Relaxed structures from a DFT study of the gas-phase silylation BBr3 + Si2H6 → BBr2SiH3 + SiH3Br

They can include metastable forms and fragments. Learned potentials proposed many of the starting structures.

A free molecule (1 B, 2 Br, 3 H and 1 Si atoms, singlet), relaxed in ωB97X-D3(BJ):
7
pbc="F F F"
Si 0.712 -0.411 0.423
H 0.555 -1.888 0.413
H 2.011 -0.036 -0.19
H 0.684 0.067 1.832
B -0.821 0.467 -0.536
Br -0.577 2.085 -1.498
Br -2.563 -0.284 -0.444

A free molecule (1 Br, 3 H and 1 Si atoms, singlet), relaxed in ωB97X-D3(BJ):
5
pbc="F F F"
Si -0.025 0.121 0.106
H 0.042 -0.435 1.475
H 1.025 1.145 -0.091
H -1.364 0.695 -0.155
Br 0.322 -1.526 -1.334
